Relaxed structures from a DFT study of interstitial H in amorphous In-Ga-Zn oxide (In:Ga:Zn = 1:4:1)

They can include metastable forms and reference structures, such as a clean host or a free molecule. Learned potentials proposed many of the starting structures, and made any amorphous part.

A periodic cell (Ga48HIn12O102Zn12, charge -1), relaxed in HSE06:
175
Lattice="12.8658 0 0 0 12.8658 0 0 0 12.8658" pbc="T T T"
O 10.303 1.584 0.144
O 8.81 11.72 0.082
O 12.517 3.554 0.388
Ga 9.782 6.681 0.405
O 7.425 1.857 0.508
In 6.601 7.116 0.519
Ga 8.794 0.6 0.649
O 1.795 6.937 0.588
Zn 8.101 9.927 0.618
O 4.239 0.481 0.734
Ga 7.978 3.846 0.747
Zn 4.689 4.554 0.731
Ga 4.211 11.318 0.717
O 11.566 6.98 0.83
O 9.63 4.788 0.904
O 0.192 9.289 0.902
O 2.305 11.64 1.05
Ga 5.716 1.552 1.274
Ga 11.559 2.253 1.321
Zn 12.16 5.209 1.254
In 2.041 0.869 1.438
O 6.491 9.009 1.376
O 6.712 5.184 1.459
O 12.809 0.983 1.813
O 3.123 4.544 1.9
Ga 1.999 5.955 2.109
O 9.174 6.947 2.239
O 9.272 9.942 2.154
O 5.358 3.067 2.252
O 9.266 0.37 2.458
O 4.429 10.718 2.492
Ga 12.533 9.574 2.582
O 11.776 11.317 2.614
O 6.362 0.527 2.749
O 8.142 3.375 2.657
Ga 9.928 11.536 2.685
O 0.423 5.37 2.803
O 10.998 3.076 2.853
Ga 5.695 9.415 2.944
O 2.49 2.091 3.024
Zn 2.557 10.886 2.998
In 9.493 4.989 3.067
O 2.922 7.231 3.112
Ga 9.623 8.423 3.142
Ga 12.791 12.697 3.249
Ga 3.809 3.394 3.259
Ga 6.535 4.323 3.293
O 1.244 9.651 3.505
O 1.712 12.573 3.59
O 11.324 8.766 3.699
In 8.061 1.557 3.827
O 5.7 7.757 3.79
O 4.85 4.844 4.01
Ga 4.324 6.548 4.093
O 6.503 10.685 4.084
Ga 5.704 12.356 4.101
O 7.615 5.576 4.29
Ga 2.797 0.987 4.549
Ga 11.29 2.256 4.467
Ga 2.037 8.241 4.455
O 8.372 8.637 4.522
O 9.502 11.429 4.514
O 11.798 0.447 4.64
O 10.636 5.664 4.582
O 4.222 2.199 4.757
O 6.905 3.104 4.911
In 12.748 5.441 4.852
O 0.459 7.464 4.891
O 4.032 12.354 4.936
Ga 8.056 10.389 5
Ga 7.232 7.242 5.053
O 9.628 2.036 5.208
O 3.333 9.391 5.186
O 12.485 3.295 5.334
O 6.768 0.454 5.377
Ga 12.046 8.736 5.526
Ga 10.942 11.896 5.607
O 3.414 6.867 5.653
Ga 5.714 2.028 5.782
O 12.179 10.597 5.806
O 1.712 4.845 5.902
O 1.888 1.519 6.132
Zn 7.693 4.508 6.088
Ga 3.493 11.01 6.131
Ga 1.1 3.205 6.401
Ga 10.155 6.042 6.376
O 6.084 7.684 6.44
O 10.62 8.063 6.478
Ga 4.377 8.358 6.499
O 8.397 6.762 6.605
O 1.771 11.517 6.597
O 8.008 10.659 6.781
O 9.418 4.317 6.941
O 11.92 5.799 6.906
Ga 9.722 2.521 7.035
Zn 7.961 12.702 7.034
O 0.423 8.648 7.109
O 4.795 10.152 7.094
O 10.181 12.537 7.103
Ga 2.587 6.013 7.192
Zn 9.068 8.765 7.231
O 6.451 5.031 7.447
Ga 1.868 0.289 7.501
O 5.21 2.327 7.499
Ga 0.545 10.406 7.533
O 8.277 1.637 7.729
Ga 12.642 7.133 7.924
O 3.388 7.713 7.91
O 11.221 1.997 7.971
O 3.45 4.555 8.044
Ga 6.966 6.8 8.04
O 3.528 12.662 8.186
O 0.942 3.202 8.253
Ga 5.23 4.059 8.31
In 6.447 10.412 8.328
O 6.436 12.542 8.348
Ga 11.393 12.808 8.442
O 7.685 8.684 8.54
O 0.447 0.343 8.623
O 1.28 6.248 8.551
O 12.017 10.924 8.622
Ga 5.047 0.947 8.818
Ga 12.114 3.194 9.016
H 5.582 7.105 8.953
O 1.933 10.19 9
Ga 2.503 3.517 9.243
O 11.649 7.681 9.39
Ga 2.979 8.691 9.367
Ga 8.001 1.566 9.532
O 11.2 4.643 9.62
O 8.068 6.378 9.551
Ga 3.245 11.484 9.632
O 3.494 2.052 9.655
O 6.315 2.194 9.853
O 4.34 9.974 9.866
O 9.255 2.757 10.145
O 5.201 4.654 10.086
O 10.877 0.071 10.216
In 9.013 4.769 10.311
In 11.9 9.69 10.308
O 6.906 10.441 10.413
Zn 1.692 6.154 10.48
Ga 11.562 6.218 10.501
Zn 5.076 6.562 10.54
O 4.904 12.798 10.498
In 8.3 8.286 10.558
In 0.36 0.173 10.73
O 12.522 2.268 10.679
O 3.189 7.384 10.665
O 9.856 9.764 10.7
O 8.103 0.181 10.754
O 1.926 4.19 10.848
Ga 6.551 12.138 11.036
O 2.337 12.246 11.046
Zn 10.564 1.783 11.121
Zn 9.577 11.64 11.09
Ga 6.035 3.448 11.165
O 0.68 8.773 11.294
O 9.987 6.281 11.422
O 6.177 8.058 11.396
Ga 5.344 9.701 11.446
In 3.649 1.251 11.586
O 0.116 6.101 11.592
O 12.584 11.346 11.626
O 7.539 4.26 11.841
Ga 0.78 3.221 11.88
O 1.735 1.688 12.39
In 1.404 10.442 12.422
O 4.911 2.818 12.474
O 3.657 9.673 12.577
O 5.778 11.233 12.554
Zn 3.369 7.686 12.659
O 8.475 7.975 12.709
O 4.763 6.31 12.763
Ga 0.207 7.655 12.779
